Relaxed point defects in Sr5Ga6O14 (P21/c)

Each is one defect in a periodic cell, named by the atoms that it adds and removes. Nearby atoms may have rearranged, and its site needn't be the most stable one. Unless it was free, the lattice is the bulk crystal's, which may come from another functional.

One interstitial F atom (FGa24O56Sr20, charge +1), loosely relaxed in r2SCAN:
101
Lattice="8.1556 -8.1909 -0.0253 -8.1556 -8.1909 0.0253 -7.7473 0 -10.861" pbc="T T T"
Sr -4.408 -10.261 -10.863
Sr -7.61 -8.044 -10.752
Sr -8.903 -11.271 -10.702
Sr -9.125 -3.417 -10.498
O -8.663 -5.88 -9.822
F -8.084 -14.571 -9.721
O -3.058 -11.812 -9.533
O -3.088 -8.287 -9.47
O -4.997 -14.221 -9.358
O -9.874 -13.097 -9.449
O -11.28 -8.35 -9.41
O -5.058 -6.066 -9.392
O -10.861 -11.995 -9.26
O -5.928 -0.7 -9.284
O -5.884 -8.91 -9.184
O -6.556 -11.669 -9.145
O -0.47 -9.725 -9.137
O -8.612 -9.587 -9.062
O -6.37 -3.449 -9.15
Ga -12.851 -7.713 -8.563
Ga -4.629 -7.709 -8.556
Ga -6.964 -1.886 -8.285
Ga -6.98 -10.078 -8.231
Ga -10.042 -8.851 -8.15
Ga -1.861 -8.892 -8.239
Ga -5.673 -12.98 -8.138
Ga -5.637 -4.82 -8.128
Ga -8.726 -5.928 -8.004
Ga -0.677 -5.829 -7.997
Ga -2.894 -11.774 -7.733
Ga -2.808 -3.599 -7.405
O -1.132 -7.485 -7.264
O -7.121 -13.723 -7.246
O -7.061 -5.556 -7.206
O -1.601 -12.91 -7.07
O -9.273 -7.499 -7.144
O -2.498 -10.104 -6.968
O -4.484 -12.33 -6.892
O -10.668 -10.06 -6.871
O -4.48 -4.142 -6.859
O -4.558 -15.905 -6.788
O -4.513 -7.683 -6.758
O -1.574 -4.736 -6.749
O 1.085 -9.972 -6.501
O -7.045 -9.994 -6.421
Sr 1.48 -7.417 -5.85
Sr -6.625 -7.406 -5.754
Sr -3.099 -14.389 -5.489
Sr -4.604 -10.164 -5.425
Sr -3.095 -6.237 -5.355
Sr -7.933 -4.088 -5.412
Sr -4.681 -1.95 -5.363
Sr -7.795 -12.341 -5.324
Sr -1.086 -8.955 -5.167
Sr -9.206 -8.948 -5.08
O -0.639 -6.463 -4.401
O -8.79 -6.374 -4.403
O -3.178 -8.628 -4.103
O -3.184 -0.44 -4.134
O -3.229 -12.277 -3.987
O 2.889 -6.208 -3.978
O -3.28 -3.993 -3.975
O -5.23 -6.229 -3.912
O -6.028 -11.562 -3.78
O 2.016 -11.611 -3.792
O 1.531 -8.835 -3.762
O -0.67 -10.768 -3.669
O -6.652 -8.807 -3.683
O -0.623 -2.624 -3.672
Ga -4.815 -12.772 -3.122
Ga -4.85 -4.565 -3.12
Ga -2.04 -11.621 -2.768
Ga -7.125 -10.404 -2.844
Ga 0.985 -10.381 -2.85
Ga 2.322 -7.492 -2.754
Ga -2.031 -3.415 -2.76
Ga -5.809 -7.487 -2.677
Ga -0.692 -14.515 -2.617
Ga -0.709 -6.379 -2.592
Ga 5.131 -8.71 -2.368
Ga -3.015 -8.695 -2.308
O 0.958 -6.713 -1.774
O -1.207 -4.761 -1.766
O -1.77 -15.714 -1.673
O -1.167 -12.92 -1.735
O -7.224 -6.752 -1.734
O -1.73 -7.578 -1.589
O -2.718 -10.381 -1.535
O 3.538 -8.147 -1.533
O -2.617 -2.152 -1.508
O -4.6 -8.134 -1.447
O -4.69 -4.581 -1.318
O 3.457 -4.545 -1.334
O 1.009 -2.327 -1.059
O 0.931 -10.419 -1.034
Sr 1.297 -4.781 -0.399
Sr 1.37 -13.096 -0.339
Sr 4.742 -6.265 -0.207
Sr 0.043 -0.218 -0.148
Sr -4.812 -10.255 0.006
Sr -3.322 -6.179 -0.022

One interstitial F atom (FGa24O56Sr20, atomic moments summing to 0.9 μB), loosely relaxed in r2SCAN:
101
Lattice="8.1556 -8.1909 -0.0253 -8.1556 -8.1909 0.0253 -7.7473 0 -10.861" pbc="T T T"
Sr -4.407 -10.272 -10.856
Sr -7.653 -8.117 -10.795
Sr -9.059 -11.354 -10.612
Sr -9.066 -3.415 -10.471
O -8.642 -5.902 -9.827
F -7.786 -14.655 -9.667
O -3.018 -11.794 -9.536
O -3.099 -8.305 -9.451
O -9.749 -13.32 -9.427
O -11.149 -11.529 -9.364
O -11.246 -8.277 -9.408
O -5.062 -6.058 -9.386
O -4.948 -14.197 -9.335
O -14.057 -8.902 -9.251
O -5.896 -8.899 -9.2
O -6.535 -11.669 -9.117
O -0.462 -9.692 -9.138
O -8.611 -9.601 -9.065
O -6.476 -3.475 -9.123
Ga -12.832 -7.702 -8.566
Ga -4.643 -7.705 -8.558
Ga -6.964 -1.871 -8.279
Ga -6.985 -10.072 -8.239
Ga -1.857 -8.884 -8.223
Ga -5.668 -12.989 -8.115
Ga -10.059 -8.892 -8.149
Ga -5.635 -4.803 -8.122
Ga -8.709 -5.963 -8.011
Ga -0.637 -5.852 -8.007
Ga -2.879 -11.779 -7.736
Ga -2.784 -3.61 -7.595
O -7.093 -13.731 -7.198
O -1.097 -7.502 -7.236
O -7.051 -5.573 -7.197
O -9.258 -7.528 -7.147
O -9.75 -4.744 -7.062
O -2.468 -10.118 -6.954
O -4.462 -12.328 -6.885
O -4.428 -4.191 -6.88
O -4.543 -15.924 -6.787
O -10.628 -10.095 -6.848
O -4.512 -7.706 -6.759
O -1.571 -4.707 -6.786
O 1.106 -9.982 -6.492
O -7.031 -9.979 -6.425
Sr -6.627 -7.416 -5.752
Sr 1.499 -7.445 -5.845
Sr -3.088 -14.4 -5.499
Sr -4.601 -10.168 -5.436
Sr -3.106 -6.167 -5.417
Sr -7.939 -4.075 -5.436
Sr -4.621 -2.002 -5.401
Sr -7.843 -12.332 -5.341
Sr -9.21 -8.969 -5.094
Sr -1.092 -8.923 -5.14
O -8.804 -6.376 -4.404
O -0.65 -6.43 -4.398
O -3.196 -8.618 -4.115
O -3.178 -0.46 -4.123
O -3.23 -12.286 -3.994
O 2.894 -6.233 -3.985
O -5.239 -6.215 -3.921
O -3.294 -3.98 -3.944
O -6.039 -11.572 -3.797
O 2.009 -11.606 -3.803
O -0.679 -10.778 -3.686
O -6.65 -8.813 -3.67
O 1.49 -8.83 -3.742
O -0.629 -2.625 -3.656
Ga -4.822 -12.788 -3.144
Ga -4.869 -4.559 -3.105
Ga -2.048 -11.614 -2.769
Ga -7.124 -10.419 -2.842
Ga 0.968 -10.395 -2.845
Ga -5.82 -7.469 -2.683
Ga 2.311 -7.497 -2.747
Ga -2.041 -3.402 -2.735
Ga -0.711 -14.505 -2.617
Ga -0.718 -6.355 -2.59
Ga 5.126 -8.704 -2.354
Ga -3.033 -8.678 -2.32
O 0.946 -6.708 -1.771
O -1.781 -15.702 -1.659
O -1.182 -12.913 -1.736
O -7.235 -6.732 -1.747
O -1.231 -4.756 -1.744
O -2.732 -10.364 -1.561
O -1.742 -7.566 -1.611
O 3.525 -8.16 -1.528
O -4.602 -8.091 -1.453
O -2.607 -2.137 -1.482
O 3.447 -4.573 -1.363
O -4.722 -4.562 -1.303
O 0.989 -2.352 -1.058
O 0.904 -10.44 -1.031
Sr 1.324 -4.809 -0.37
Sr 1.324 -13.074 -0.317
Sr 4.729 -6.24 -0.165
Sr 0.052 -0.224 -0.164
Sr -4.812 -10.227 0.004
Sr -3.313 -6.147 -0.016

One interstitial Al atom (AlGa24O56Sr20, charge +3), loosely relaxed in r2SCAN:
101
Lattice="8.1556 -8.1909 -0.0253 -8.1556 -8.1909 0.0253 -7.7473 0 -10.861" pbc="T T T"
Sr -9.213 -3.223 -10.751
Sr 0.364 -8.227 -10.642
Sr -9.02 -11.457 -10.539
O -8.562 -5.97 -9.871
O -8.646 -14.003 -9.804
O -3.091 -11.963 -9.633
O -11.155 -11.656 -9.582
O -3.115 -8.207 -9.632
O -11.207 -8.248 -9.383
O -5.032 -5.837 -9.373
O -5.823 -0.979 -9.409
O -5.182 -14.368 -9.306
O -5.982 -8.719 -9.289
O -6.288 -11.579 -9.106
O -0.825 -9.774 -9.02
O -8.589 -9.603 -9.015
Ga -4.656 -7.572 -8.79
O -7 -3.461 -8.809
Ga -12.866 -7.851 -8.684
Ga -6.897 -10.003 -8.299
Ga -5.668 -13.018 -8.112
Ga -10.007 -8.824 -8.116
Ga -2.199 -8.716 -8.1
Ga -8.592 -5.983 -8.066
Ga -5.822 -4.759 -8.125
Ga -0.649 -5.91 -8.034
Ga -2.879 -11.868 -7.864
Al -0.256 -10.94 -7.844
Ga -2.892 -3.425 -7.819
Ga -5.941 -1.916 -7.817
O -9.26 -4.306 -7.38
O -7.144 -13.629 -7.174
O -1.049 -7.539 -7.177
O -4.774 -3.441 -7.25
O -4.025 -7.795 -7.074
O -9.513 -7.301 -7.127
O -6.924 -5.851 -7.117
O -1.848 -4.78 -7.11
O -2.409 -10.26 -6.968
O -5.03 -0.345 -6.975
O -4.274 -12.653 -6.916
O -10.48 -10.101 -6.832
O 0.772 -10.256 -6.586
O -6.862 -9.971 -6.481
Sr -6.056 -7.714 -5.821
Sr 1.371 -7.313 -5.753
Sr -8.119 -12.087 -5.539
Sr -4.523 -10.532 -5.36
Sr -2.913 -6.281 -5.395
Sr -3.109 -14.413 -5.297
Sr -1.061 -9.092 -5.088
Sr -7.658 -4.5 -5.09
Sr -4.408 -1.992 -5.095
Sr -9.041 -8.708 -5.035
O -0.634 -6.352 -4.48
O -3.278 -8.681 -4.247
O -8.966 -6.336 -4.233
O -3.285 -4.121 -4.064
O -3.092 -0.277 -4.109
O -3.366 -12.273 -3.953
O 2.866 -6.275 -3.992
O -5.385 -6.209 -3.963
O -6.238 -11.646 -3.827
O 2.138 -11.541 -3.735
O -0.637 -10.999 -3.711
O -6.727 -8.814 -3.683
O 1.377 -8.83 -3.734
O -0.75 -2.508 -3.724
Ga -4.991 -12.813 -3.116
Ga -4.83 -4.626 -3.096
Ga -2.09 -3.411 -2.851
Ga -2.092 -11.661 -2.762
Ga -7.249 -10.413 -2.832
Ga 0.949 -10.428 -2.832
Ga -5.943 -7.47 -2.656
Ga 2.242 -7.505 -2.724
Ga -0.72 -6.291 -2.668
Ga -0.812 -14.574 -2.442
Ga -3.084 -8.657 -2.432
Ga 5.08 -8.649 -2.318
O -1.812 -7.499 -1.78
O 0.892 -6.668 -1.787
O -1.254 -4.711 -1.826
O -1.382 -12.972 -1.657
O -2.868 -2.208 -1.665
O -2.643 -10.3 -1.621
O -7.305 -6.767 -1.637
O -4.628 -8.095 -1.536
O 3.469 -8.123 -1.528
O 6.355 -7.613 -1.508
O 3.334 -4.516 -1.354
O -4.736 -4.674 -1.313
O 0.857 -10.495 -1.023
O 0.809 -2.32 -1.048
Sr 1.311 -13.059 -0.301
Sr 1.191 -4.795 -0.341
Sr -4.786 -10.308 -0.244
Sr -0.074 -8.2 -0.089
Sr 4.871 -6.004 -0.106
Sr 3.258 -10.262 -0.037
Sr -3.292 -6.163 -0.046

One interstitial Al atom (AlGa24O56Sr20, charge +1), loosely relaxed in r2SCAN:
101
Lattice="8.1556 -8.1909 -0.0253 -8.1556 -8.1909 0.0253 -7.7473 0 -10.861" pbc="T T T"
Sr 0.331 -8.135 -10.779
Sr -9.097 -11.169 -10.721
Sr -7.391 -8.032 -10.723
Sr -9.058 -3.333 -10.573
O -8.578 -5.845 -9.83
O -8.686 -14.121 -9.56
O -11.112 -11.743 -9.603
O -5.052 -14.205 -9.524
O -2.967 -11.835 -9.53
O -11.184 -8.261 -9.503
O -2.983 -8.495 -9.418
O -5.219 -6.278 -9.444
O -5.915 -0.7 -9.273
O -6.228 -3.51 -9.152
O -7.097 -11.804 -9.059
O -0.365 -9.814 -9.056
O -8.566 -9.457 -9.116
O -5.747 -9.151 -9.139
Ga -12.779 -7.718 -8.796
Ga -4.547 -7.826 -8.528
Al -8.006 -13.1 -8.311
Ga -6.84 -1.992 -8.285
Ga -7.033 -10.117 -8.21
Ga -10.005 -8.798 -8.197
Ga -2.036 -6.303 -8.172
Ga -5.526 -4.931 -8.156
Ga -1.756 -9.047 -8.122
Ga -8.644 -5.927 -8.017
Ga -5.201 -13.554 -7.788
Ga -2.803 -3.536 -7.826
Ga -2.786 -11.784 -7.733
O -1.22 -4.445 -7.296
O -6.994 -5.532 -7.177
O -4.575 -15.282 -7.075
O -6.905 -13.717 -7.126
O -1.037 -7.629 -7.142
O -9.223 -7.494 -7.129
O -10.762 -10.025 -7.001
O -9.705 -4.772 -7.031
O -4.375 -12.252 -6.878
O -4.296 -4.256 -6.93
O -2.382 -10.202 -6.827
O -4.606 -7.823 -6.709
O 1.314 -10.045 -6.503
O -7.128 -10.012 -6.4
Sr 1.452 -7.574 -5.946
Sr -6.717 -7.427 -5.724
Sr -2.983 -14.366 -5.382
Sr 0.22 -12.233 -5.449
Sr -4.652 -10.166 -5.449
Sr -3.254 -6.241 -5.324
Sr 0.327 -4.257 -5.258
Sr -4.586 -2.191 -5.339
Sr -9.231 -9.036 -5.133
Sr -1.151 -8.885 -5
O -0.777 -6.398 -4.398
O -8.798 -6.324 -4.351
O -3.221 -0.441 -4.178
O -3.283 -8.556 -4.084
O 2.823 -6.19 -4.063
O -3.293 -12.268 -4.013
O -3.347 -4.024 -3.98
O -5.33 -6.214 -3.868
O 1.991 -11.59 -3.764
O 1.43 -8.8 -3.754
O -6.106 -11.505 -3.744
O -0.695 -2.679 -3.675
O -0.692 -10.793 -3.64
O -6.8 -8.761 -3.597
Ga -4.894 -12.761 -3.168
Ga -4.913 -4.571 -3.074
Ga -2.114 -11.613 -2.787
Ga -7.238 -10.378 -2.783
Ga 0.954 -10.356 -2.823
Ga 2.287 -7.453 -2.798
Ga -2.112 -3.431 -2.753
Ga -0.723 -14.471 -2.565
Ga -5.915 -7.461 -2.605
Ga -0.774 -6.384 -2.58
Ga 5.105 -8.647 -2.393
Ga -3.097 -8.646 -2.284
O 0.922 -6.654 -1.833
O -1.29 -12.891 -1.699
O -1.358 -4.799 -1.742
O -1.805 -15.683 -1.645
O -2.85 -10.365 -1.621
O 3.513 -8.073 -1.561
O -1.701 -7.649 -1.581
O -7.271 -6.652 -1.628
O -2.665 -2.113 -1.558
O -4.644 -8.042 -1.41
O 3.378 -4.57 -1.39
O -4.669 -4.483 -1.294
O 0.949 -10.388 -1.009
O 0.823 -2.291 -0.999
Sr 1.27 -4.803 -0.374
Sr 1.362 -12.908 -0.325
Sr 4.793 -6.061 -0.16
Sr -3.22 -6.088 -0.073
Sr -4.883 -10.324 -0.044
Sr 3.45 -10.257 -0.045

One interstitial Al atom (AlGa24O56Sr20, charge +2, atomic moments summing to 0.7 μB), loosely relaxed in r2SCAN:
101
Lattice="8.1556 -8.1909 -0.0253 -8.1556 -8.1909 0.0253 -7.7473 0 -10.861" pbc="T T T"
Sr 0.34 -8.208 -10.863
Sr -9.083 -11.113 -10.756
Sr -7.391 -8.02 -10.742
Sr -9.059 -3.355 -10.539
O -8.6 -5.852 -9.825
O -11.077 -11.828 -9.632
O -8.704 -14.203 -9.536
O -5.001 -14.184 -9.507
O -2.972 -11.636 -9.493
O -11.183 -8.3 -9.502
O -5.192 -6.256 -9.433
O -14.071 -8.878 -9.274
O -5.697 -9.189 -9.166
O -2.853 -8.113 -9.228
O -6.236 -3.497 -9.152
O -7.166 -11.811 -9.069
O -8.537 -9.428 -9.123
O -0.369 -9.784 -9.049
Ga -12.771 -7.72 -8.802
Ga -4.626 -7.817 -8.517
Al -8.025 -13.125 -8.317
Ga -6.829 -1.965 -8.291
Ga -7.023 -10.124 -8.224
Ga -9.992 -8.811 -8.196
Ga -1.938 -6.433 -8.247
Ga -5.563 -4.921 -8.151
Ga -1.733 -9.098 -8.048
Ga -8.672 -5.94 -8.012
Ga -2.803 -3.563 -7.854
Ga -5.203 -13.578 -7.76
Ga -2.83 -11.777 -7.703
O -1.297 -4.595 -7.318
O -7.022 -5.529 -7.18
O -4.584 -15.304 -7.07
O -6.923 -13.733 -7.135
O -1.115 -7.627 -7.061
O -9.244 -7.5 -7.117
O -9.747 -4.782 -7.05
O -10.719 -10.075 -7.018
O -4.277 -4.305 -6.958
O -4.416 -12.244 -6.862
O -2.388 -10.214 -6.767
O -4.591 -7.758 -6.716
O 1.311 -10.026 -6.511
O -7.117 -10.004 -6.419
Sr 1.462 -7.572 -5.907
Sr -6.707 -7.387 -5.692
Sr 0.177 -12.209 -5.471
Sr -2.98 -14.388 -5.377
Sr -4.668 -10.156 -5.422
Sr -4.572 -2.21 -5.352
Sr -3.22 -6.226 -5.312
Sr 0.306 -4.256 -5.27
Sr -9.215 -9.039 -5.131
Sr -1.142 -8.869 -4.927
O -0.76 -6.384 -4.384
O -8.785 -6.303 -4.361
O -3.219 -0.456 -4.197
O -3.295 -8.54 -4.081
O 2.831 -6.212 -4.065
O -3.303 -12.273 -4.027
O -3.343 -4.019 -3.972
O -5.307 -6.217 -3.858
O 1.987 -11.601 -3.785
O -6.123 -11.52 -3.771
O 1.416 -8.808 -3.732
O -0.693 -2.684 -3.674
O -0.701 -10.811 -3.624
O -6.786 -8.766 -3.594
Ga -4.907 -12.768 -3.194
Ga -4.914 -4.568 -3.075
Ga -2.137 -11.623 -2.79
Ga -7.233 -10.389 -2.791
Ga 0.953 -10.382 -2.829
Ga 2.287 -7.461 -2.79
Ga -2.107 -3.427 -2.743
Ga -0.715 -14.452 -2.577
Ga -5.906 -7.46 -2.603
Ga -0.766 -6.374 -2.569
Ga 5.117 -8.647 -2.415
Ga -3.105 -8.643 -2.285
O 0.932 -6.643 -1.828
O -1.797 -15.677 -1.676
O -1.325 -12.899 -1.684
O -1.367 -4.801 -1.725
O -2.869 -10.364 -1.632
O 3.53 -8.071 -1.562
O -1.689 -7.663 -1.589
O -7.267 -6.642 -1.637
O -2.642 -2.098 -1.549
O -4.641 -8.03 -1.396
O 3.361 -4.545 -1.415
O -4.669 -4.463 -1.29
O 0.958 -10.408 -1.012
O 0.826 -2.294 -1.005
Sr 1.27 -4.789 -0.382
Sr 1.37 -12.933 -0.305
Sr 4.813 -6.009 -0.246
Sr 3.427 -10.276 -0.14
Sr -3.216 -6.12 -0.101
Sr -4.872 -10.336 -0.047

One interstitial Be atom (BeGa24O56Sr20, charge +2), loosely relaxed in r2SCAN:
101
Lattice="8.1556 -8.1909 -0.0253 -8.1556 -8.1909 0.0253 -7.7473 0 -10.861" pbc="T T T"
Sr -4.461 -10.014 -10.86
Sr -7.646 -8.222 -10.817
Sr -9.357 -11.476 -10.556
Sr -9.03 -3.399 -10.488
Be -4.211 -12.752 -10.256
O -8.749 -13.985 -9.854
O -8.632 -5.954 -9.86
O -4.864 -14.051 -9.609
O -3.129 -11.893 -9.58
O -3.202 -3.559 -9.467
O -11.183 -8.307 -9.446
O -3.126 -8.261 -9.433
O -5.067 -6.042 -9.354
O -5.932 -8.867 -9.172
O -14.101 -8.758 -9.244
O -6.149 -11.731 -9.093
O -8.593 -9.793 -9.063
O -0.479 -9.69 -9.115
O -6.48 -3.432 -9.116
Ga -12.759 -7.606 -8.758
Ga -4.682 -7.674 -8.511
Ga -6.895 -10.199 -8.267
Ga -6.954 -1.829 -8.275
Ga -9.983 -8.941 -8.169
Ga -1.874 -8.845 -8.22
Ga -0.639 -5.881 -8.059
Ga -5.658 -4.778 -8.109
Ga -5.533 -13.211 -7.953
Ga -8.685 -5.985 -8.037
Ga -2.876 -11.77 -7.721
Ga -2.964 -3.553 -7.676
O -7.141 -13.718 -7.233
O -9.247 -7.552 -7.182
O -1.062 -7.51 -7.239
O -7.054 -5.595 -7.19
O -4.713 -15.081 -7.133
O -9.7 -4.705 -7.139
O -2.5 -10.106 -7.008
O -1.664 -4.698 -7.046
O -10.783 -10.049 -6.899
O -4.396 -12.303 -6.823
O -4.507 -4.181 -6.797
O -4.521 -7.676 -6.721
O -7.059 -10.031 -6.457
O 1.204 -9.943 -6.485
Sr 1.515 -7.438 -5.849
Sr -6.645 -7.461 -5.729
Sr -3.08 -14.289 -5.48
Sr -7.933 -12.283 -5.426
Sr -4.658 -10.211 -5.423
Sr -3.162 -6.127 -5.383
Sr -7.922 -4.086 -5.417
Sr -1.123 -8.895 -5.156
Sr -4.696 -2.189 -5.184
Sr -9.277 -8.942 -5.088
O -0.657 -6.386 -4.464
O -8.8 -6.362 -4.428
O -3.252 -8.636 -4.173
O -3.264 -0.485 -4.143
O -3.312 -12.228 -4.018
O 2.893 -6.237 -4.009
O -6.157 -11.607 -3.768
O -3.42 -4.01 -3.77
O -0.718 -10.756 -3.699
O 1.527 -8.866 -3.721
O -5.206 -6.221 -3.721
O -0.724 -2.644 -3.665
O 1.922 -11.704 -3.559
O -6.729 -8.823 -3.613
Ga -4.885 -12.784 -3.143
Ga -2.094 -11.617 -2.805
Ga -7.227 -10.439 -2.807
Ga 0.881 -10.361 -2.79
Ga 2.324 -7.484 -2.757
Ga -4.929 -4.602 -2.846
Ga -0.683 -6.38 -2.658
Ga -2.074 -3.413 -2.681
Ga -0.719 -14.506 -2.643
Ga -5.876 -7.527 -2.595
Ga -3.065 -8.775 -2.397
Ga 5.108 -8.688 -2.37
O -1.229 -12.906 -1.784
O -1.647 -7.734 -1.776
O 0.938 -6.723 -1.786
O -1.79 -15.701 -1.703
O -7.258 -6.693 -1.687
O -1.351 -4.856 -1.731
O -2.804 -10.416 -1.568
O 3.545 -8.072 -1.51
O -2.67 -2.13 -1.456
O -4.572 -8.138 -1.442
O 3.428 -4.591 -1.365
O 0.851 -10.401 -0.974
O -4.772 -4.508 -0.952
O 0.814 -2.33 -1.015
Sr 0.936 -12.922 -0.342
Sr -2.997 -6.471 -0.259
Sr 1.338 -4.881 -0.328
Sr 8.066 -8.227 -0.067
Sr 4.793 -6.167 -0.08
Sr -4.938 -10.287 -0.007

One interstitial Be atom (BeGa24O56Sr20), loosely relaxed in r2SCAN:
101
Lattice="8.1556 -8.1909 -0.0253 -8.1556 -8.1909 0.0253 -7.7473 0 -10.861" pbc="T T T"
Sr -7.552 -8.159 -10.788
Sr -7.772 -16.157 -10.627
Sr -9.023 -3.249 -10.6
Sr -9.132 -11.469 -10.535
O -8.563 -5.863 -9.846
O -5.022 -14.203 -9.56
O -8.491 -13.927 -9.551
O -2.936 -11.834 -9.561
O -11.255 -11.734 -9.57
O -11.158 -8.223 -9.463
O -3.042 -8.527 -9.437
O -5.168 -6.234 -9.42
O -5.818 -9.1 -9.164
O -14.033 -8.876 -9.206
O -0.374 -9.725 -9.065
O -8.586 -9.62 -9.103
O -6.302 -3.5 -9.126
O -6.832 -11.901 -8.909
Ga -12.754 -7.666 -8.742
Ga -4.576 -7.827 -8.55
Be -7.886 -13.034 -8.311
Ga -6.866 -1.952 -8.269
Ga -7.002 -10.177 -8.197
Ga -9.976 -8.835 -8.196
Ga -1.783 -6.141 -8.218
Ga -1.799 -8.982 -8.124
Ga -5.51 -4.889 -8.146
Ga -8.62 -5.935 -8.035
Ga -5.39 -13.392 -7.908
Ga -2.792 -11.794 -7.76
Ga -2.78 -3.527 -7.809
O -1.1 -4.315 -7.477
O -7.032 -13.736 -7.193
O -9.146 -7.526 -7.167
O -6.975 -5.537 -7.176
O -4.631 -15.191 -7.064
O -1.028 -7.616 -7.123
O -9.703 -4.787 -7.057
O -10.777 -10.006 -6.973
O -4.381 -12.256 -6.906
O -2.368 -10.209 -6.855
O -4.275 -4.254 -6.905
O -4.569 -7.84 -6.732
O 1.284 -10.039 -6.484
O -7.101 -9.978 -6.389
Sr 1.432 -7.498 -5.961
Sr -6.689 -7.464 -5.76
Sr 0.206 -12.266 -5.454
Sr -3.057 -14.305 -5.421
Sr -4.624 -10.194 -5.448
Sr -3.219 -6.275 -5.373
Sr 0.287 -4.175 -5.408
Sr -4.605 -2.177 -5.333
Sr -9.249 -8.97 -5.106
Sr -1.106 -8.91 -5.013
O -8.844 -6.359 -4.351
O -0.76 -6.378 -4.41
O -3.244 -0.436 -4.157
O -3.245 -8.616 -4.076
O -3.317 -12.225 -3.984
O 2.836 -6.203 -4.032
O -3.349 -4.048 -3.993
O -5.31 -6.25 -3.887
O 1.986 -11.621 -3.781
O -6.133 -11.527 -3.78
O 1.428 -8.829 -3.739
O -0.715 -2.661 -3.697
O -0.695 -10.831 -3.639
O -6.81 -8.769 -3.605
Ga -4.921 -12.758 -3.156
Ga -4.915 -4.602 -3.09
Ga -7.25 -10.396 -2.801
Ga 0.95 -10.4 -2.822
Ga 2.278 -7.473 -2.789
Ga -2.116 -3.437 -2.773
Ga -2.117 -11.611 -2.742
Ga -0.747 -14.509 -2.562
Ga -5.919 -7.477 -2.613
Ga -0.767 -6.358 -2.594
Ga 5.098 -8.66 -2.374
Ga -3.084 -8.676 -2.269
O 0.908 -6.693 -1.813
O -1.341 -12.946 -1.7
O -7.27 -6.644 -1.651
O -1.336 -4.777 -1.744
O -1.733 -7.604 -1.604
O 6.366 -7.54 -1.625
O -2.707 -2.142 -1.572
O -2.768 -10.364 -1.529
O 3.505 -8.082 -1.544
O -4.652 -8.078 -1.427
O 3.362 -4.578 -1.379
O -4.69 -4.507 -1.31
O 0.931 -10.442 -1.006
O 0.84 -2.325 -1.018
Sr 1.349 -12.919 -0.288
Sr 1.253 -4.848 -0.335
Sr -3.217 -6.054 -0.059
Sr 4.716 -6.133 -0.131
Sr -4.903 -10.3 -0.042
Sr 3.42 -10.276 -0.032

One interstitial Be atom (BeGa24O56Sr20, charge +1, atomic moments summing to 0.7 μB), loosely relaxed in r2SCAN:
101
Lattice="8.1556 -8.1909 -0.0253 -8.1556 -8.1909 0.0253 -7.7473 0 -10.861" pbc="T T T"
Sr -7.72 -16.287 -10.762
Sr -7.588 -8.161 -10.8
Sr -9.1 -11.435 -10.588
Sr -9.034 -3.269 -10.572
O -8.578 -5.86 -9.84
O -8.487 -13.962 -9.564
O -11.209 -11.822 -9.591
O -5.009 -14.208 -9.547
O -2.952 -11.755 -9.54
O -11.159 -8.238 -9.459
O -3.013 -8.346 -9.404
O -5.13 -6.201 -9.409
O -5.818 -9.109 -9.186
O -14.028 -8.885 -9.21
O -0.386 -9.694 -9.058
O -8.594 -9.627 -9.102
O -6.308 -3.487 -9.115
O -6.871 -11.893 -8.92
Ga -12.752 -7.68 -8.737
Ga -4.63 -7.817 -8.558
Be -7.857 -13.022 -8.316
Ga -6.874 -1.934 -8.264
Ga -7.008 -10.169 -8.202
Ga -9.973 -8.83 -8.19
Ga -1.604 -6.173 -8.241
Ga -1.837 -9.016 -8.131
Ga -5.532 -4.879 -8.135
Ga -8.637 -5.934 -8.027
Ga -5.381 -13.416 -7.886
Ga -2.786 -3.518 -7.83
Ga -2.819 -11.799 -7.742
O -1.161 -4.427 -7.462
O -7.037 -13.758 -7.196
O -9.146 -7.529 -7.16
O -6.991 -5.528 -7.173
O -4.628 -15.211 -7.059
O -1.166 -7.592 -7.106
O -9.729 -4.791 -7.056
O -10.753 -10.031 -6.979
O -4.407 -12.257 -6.892
O -4.238 -4.307 -6.927
O -2.39 -10.206 -6.845
O -4.558 -7.787 -6.75
O 1.266 -10.005 -6.479
O -7.093 -9.983 -6.394
Sr 1.473 -7.492 -5.907
Sr -6.68 -7.438 -5.754
Sr 0.183 -12.262 -5.451
Sr -3.063 -14.319 -5.408
Sr -4.625 -10.189 -5.423
Sr 0.295 -4.176 -5.384
Sr -3.218 -6.274 -5.338
Sr -4.593 -2.195 -5.327
Sr -9.241 -8.97 -5.096
Sr -1.109 -8.914 -4.994
O -0.743 -6.384 -4.411
O -8.838 -6.35 -4.371
O -3.248 -0.444 -4.17
O -3.249 -8.609 -4.074
O -3.331 -12.221 -3.992
O 2.828 -6.208 -4.025
O -3.346 -4.047 -3.982
O -5.293 -6.245 -3.886
O 1.98 -11.623 -3.78
O -6.145 -11.529 -3.77
O 1.424 -8.828 -3.72
O -0.712 -2.659 -3.692
O -0.702 -10.829 -3.632
O -6.797 -8.771 -3.615
Ga -4.929 -12.758 -3.157
Ga -4.917 -4.597 -3.082
Ga -2.131 -11.609 -2.751
Ga -7.251 -10.388 -2.795
Ga 0.945 -10.407 -2.816
Ga 2.278 -7.473 -2.771
Ga -2.112 -3.433 -2.764
Ga -0.74 -14.498 -2.582
Ga -5.903 -7.477 -2.626
Ga -0.758 -6.351 -2.592
Ga 5.105 -8.666 -2.388
Ga -3.088 -8.676 -2.27
O 0.908 -6.694 -1.796
O -1.361 -12.951 -1.709
O -7.261 -6.633 -1.677
O -1.322 -4.77 -1.737
O -1.777 -15.732 -1.634
O -1.742 -7.592 -1.614
O -2.694 -2.136 -1.562
O -2.765 -10.36 -1.528
O 3.521 -8.078 -1.544
O -4.656 -8.085 -1.422
O 3.351 -4.559 -1.382
O -4.688 -4.49 -1.302
O 0.929 -10.457 -0.999
O 0.835 -2.278 -1.005
Sr 1.36 -12.949 -0.283
Sr 1.256 -4.846 -0.331
Sr 4.723 -6.117 -0.187
Sr 3.423 -10.262 -0.064
Sr -3.232 -6.074 -0.076
Sr -4.874 -10.312 -0.024
